Relaxed crystal structures

Lu(SeO3)F (P21/c), relaxed in r2SCAN+rVV10:
{"group": "P2_1/c", "cell": {"a": 6.468, "b": 6.781, "c": 7.023, "beta": 98.71}, "sites": [["Lu", "4e", 0.1361, 0.1409, 0.3248], ["Se", "4e", 0.3567, 0.6174, 0.2909], ["O", "4e", 0.1751, 0.0335, 0.6476], ["O", "4e", 0.1783, 0.6936, 0.7815], ["O", "4e", 0.4817, 0.186, 0.3639], ["F", "4e", 0.1645, 0.1143, 0.0245]]}

Lu(SeO3)F (P21/m), relaxed in r2SCAN+rVV10:
{"group": "P2_1/m", "cell": {"a": 4.288, "b": 6.863, "c": 6.446, "beta": 84.04}, "sites": [["Lu", "2e", -0.0401, 0.25, 0.1283], ["F", "2e", 0.4605, 0.25, 0.1381], ["Se", "2e", 0.184, 0.25, 0.6425], ["O", "2e", -0.0868, 0.25, 0.4747], ["O", "4f", 0.0546, 0.072, 0.8192]]}

SeOF2 (Pca21), relaxed in r2SCAN+rVV10:
{"group": "Pca2_1", "cell": {"a": 6.111, "b": 6.132, "c": 6.673}, "sites": [["Se", "4a", 0.0444, 0.1772, 0], ["O", "4a", -0.0621, -0.0326, 0.1079], ["F", "4a", -0.1949, 0.3142, -0.0678], ["F", "4a", 0.087, 0.3486, 0.2052]]}

SeO2 (P42/mbc), relaxed in r2SCAN+rVV10:
{"group": "P4_2/mbc", "cell": {"a": 8.283, "c": 5.065}, "sites": [["Se", "8h", 0.1352, 0.207, 0], ["O", "8g", 0.3622, 0.8622, 0.25], ["O", "8h", 0.4414, 0.3278, 0]]}

SeO2 (Pmc21), relaxed in r2SCAN+rVV10:
{"group": "Pmc2_1", "cell": {"a": 5.082, "b": 4.488, "c": 7.329}, "sites": [["Se", "2a", 0, 0.8735, 0.94], ["Se", "2b", 0.5, 0.2542, 0.0613], ["O", "4c", 0.2506, 0.1493, 0.8974], ["O", "2a", 0, 0.7321, 0.735], ["O", "2b", 0.5, 0.6094, 0.0178]]}

SeO2 (Ama2), relaxed in r2SCAN+rVV10:
{"group": "Ama2", "cell": {"a": 5.08, "b": 7.965, "c": 4.126}, "sites": [["Se", "4b", 0.25, 0.1217, 0], ["O", "4a", 0, 0, 0.2034], ["O", "4b", 0.25, 0.279, 0.251]]}

SeO2 (P212121), relaxed in r2SCAN+rVV10:
{"group": "P2_12_12_1", "cell": {"a": 4.994, "b": 8.025, "c": 4.285}, "sites": [["Se", "4a", 0.9323, 0.0976, 0.1717], ["O", "4a", 0.8029, 0.2826, 0.1958], ["O", "4a", 0.8614, 0.0334, 0.7796]]}

SeO2 (P42/mbc), relaxed in r2SCAN:
{"group": "P4_2/mbc", "cell": {"a": 8.452, "c": 5.096}, "sites": [["Se", "8h", 0.1366, 0.2069, 0], ["O", "8g", 0.3583, 0.8583, 0.25], ["O", "8h", 0.4468, 0.3253, 0]]}
